Relaxed structures: Fm-3m LaN(100) on F-43m GaP(100)

2 cells of LaN(100) on 2 of GaP(100), with [010] along [001]; the film is strained by +2.7% and +2.7% in the plane and −1.4% along its normal. The learned potential PET-MAD placed the film on the substrate, for up to three pairs of terminations. DFT then relaxed up to 6 Å on each side of the interface, with the rest of the substrate held and the rest of the film rigid, and the same atoms of each slab alone.

The interface (14 Ga, 18 La, 18 N and 14 P atoms), relaxed in r2SCAN+rVV10:
64
Lattice="3.8427 3.8427 0 -3.8427 3.8427 0 0 0 53.76" pbc="T T F"
Ga 1.922 1.923 6.955
P -1.916 3.591 7.086
P 1.925 4.096 7.086
Ga -3.838 3.842 8.533
Ga 0.003 3.841 8.534
P 0.007 1.92 9.918
P -0.002 5.763 9.916
Ga -1.92 1.922 11.265
Ga -1.917 5.763 11.272
P -1.921 3.843 12.626
P 1.921 3.843 12.626
Ga 0 0 13.984
Ga 0 3.843 13.984
P 0 1.921 15.343
P 0 5.764 15.343
Ga -1.921 1.921 16.701
Ga 1.921 1.921 16.701
P -1.921 3.843 18.06
P 1.921 3.843 18.06
Ga 0 3.847 19.415
Ga 0 7.677 19.426
P 0 1.927 20.764
P 0 5.755 20.787
Ga -1.905 1.929 22.135
Ga 1.906 1.929 22.135
P -2.121 3.843 23.547
P 2.121 3.844 23.547
Ga 0 3.983 24.358
La -1.866 2.06 26.245
La 1.869 2.061 26.247
N 0.001 4.147 26.266
N 0.001 0.782 26.584
La 0.003 0.169 28.841
N 2.078 2.087 28.784
La 0.007 4.103 28.824
N 1.757 5.919 28.783
N 0.002 0.234 31.414
La -1.919 2.156 31.414
La 1.924 2.156 31.414
N 0.002 4.077 31.414
La 0.002 0.234 34.023
N -1.919 2.156 34.023
N 1.924 2.156 34.023
La 0.002 4.077 34.023
N 0.002 0.234 36.631
La -1.919 2.156 36.631
La 1.924 2.156 36.631
N 0.002 4.077 36.631
La 0.002 0.234 39.24
N -1.919 2.156 39.24
N 1.924 2.156 39.24
La 0.002 4.077 39.24
N 0.002 0.234 41.849
La -1.919 2.156 41.849
La 1.924 2.156 41.849
N 0.002 4.077 41.849
La 0.003 0.262 44.4
La 0.002 4.104 44.4
N -1.926 2.161 44.459
N 1.917 2.161 44.459
N -0.012 3.788 46.797
N -0.012 7.631 46.797
La -1.92 2.245 46.888
La 1.923 2.245 46.888

The strained slab of Fm-3m LaN(100) alone (18 La and 18 N atoms), relaxed in r2SCAN+rVV10:
36
Lattice="3.8427 3.8427 0 -3.8427 3.8427 0 0 0 33.6" pbc="T T F"
La 1.817 2.143 6.461
La -1.916 2.252 6.461
N 0.038 3.778 6.598
N -3.552 4.032 6.598
N -1.922 2.139 8.903
N 1.933 2.151 8.904
La -0.031 0.245 8.969
La -0.021 4.099 8.969
N 0.003 0.223 11.583
La -1.919 2.144 11.583
La 1.924 2.144 11.583
N 0.003 4.066 11.583
La 0.003 0.223 14.192
N -1.919 2.144 14.192
N 1.924 2.144 14.192
La 0.003 4.066 14.192
N 0.003 0.223 16.8
La -1.919 2.144 16.8
La 1.924 2.144 16.8
N 0.003 4.066 16.8
La 0.003 0.223 19.409
N -1.919 2.144 19.409
N 1.924 2.144 19.409
La 0.003 4.066 19.409
N 0.003 0.223 22.017
La -1.919 2.144 22.017
La 1.924 2.144 22.017
N 0.003 4.066 22.017
La 0.003 0.25 24.569
N -1.925 2.149 24.628
N 1.918 2.149 24.628
La 0.003 4.093 24.569
N -0.011 3.777 26.966
N -0.011 7.619 26.966
La -1.919 2.234 27.057
La 1.924 2.234 27.057

The interface (14 Ga, 18 La, 18 N and 14 P atoms), relaxed in r2SCAN+rVV10:
64
Lattice="3.8427 3.8427 0 -3.8427 3.8427 0 0 0 56" pbc="T T F"
P -1.919 3.831 7.58
Ga -3.376 3.841 9.273
Ga -0.467 3.842 9.278
P 0.002 1.92 10.555
P 0 5.765 10.555
Ga 1.923 1.947 11.935
Ga 1.922 5.737 11.934
P -1.922 3.842 13.278
P 1.921 3.842 13.304
Ga 0 0 14.644
Ga 0 3.843 14.644
P 0 1.921 16.002
P 0 5.764 16.002
Ga -1.921 1.921 17.361
Ga 1.921 1.921 17.361
P -1.921 3.843 18.72
P 1.921 3.843 18.72
Ga 0 0 20.078
Ga 0 3.843 20.078
P 0 1.939 21.387
P 0.001 5.735 21.472
Ga -1.85 1.92 22.8
Ga 1.851 1.92 22.798
P -2.073 3.827 24.164
P 2.074 3.825 24.165
Ga 0.001 4.308 25.104
Ga 0 6.731 25.709
P -0.005 2.418 26.48
N -0.004 6.881 27.741
La -1.904 4.576 27.828
La 1.896 4.576 27.823
N 0.003 2.682 28.18
N -1.865 4.676 30.398
N 1.793 4.724 30.394
La 0.022 6.501 30.424
La 0.006 2.695 30.487
N 0.004 2.705 33.02
La -1.918 4.626 33.02
La 1.925 4.626 33.02
N 0.004 6.547 33.02
La 0.004 2.705 35.628
N -1.918 4.626 35.628
N 1.925 4.626 35.628
La 0.004 6.547 35.628
N 0.004 2.705 38.237
La -1.918 4.626 38.237
La 1.925 4.626 38.237
N 0.004 6.547 38.237
La 0.004 2.705 40.846
N -1.918 4.626 40.846
N 1.925 4.626 40.846
La 0.004 6.547 40.846
N 0.004 2.705 43.454
La -1.918 4.626 43.454
La 1.925 4.626 43.454
N 0.004 6.547 43.454
La 0.004 2.732 46.006
La 0.004 6.574 46.006
N -1.924 4.631 46.065
N 1.918 4.631 46.065
N -0.011 2.415 48.403
N -0.011 6.258 48.403
La -1.918 4.716 48.494
La 1.924 4.716 48.494
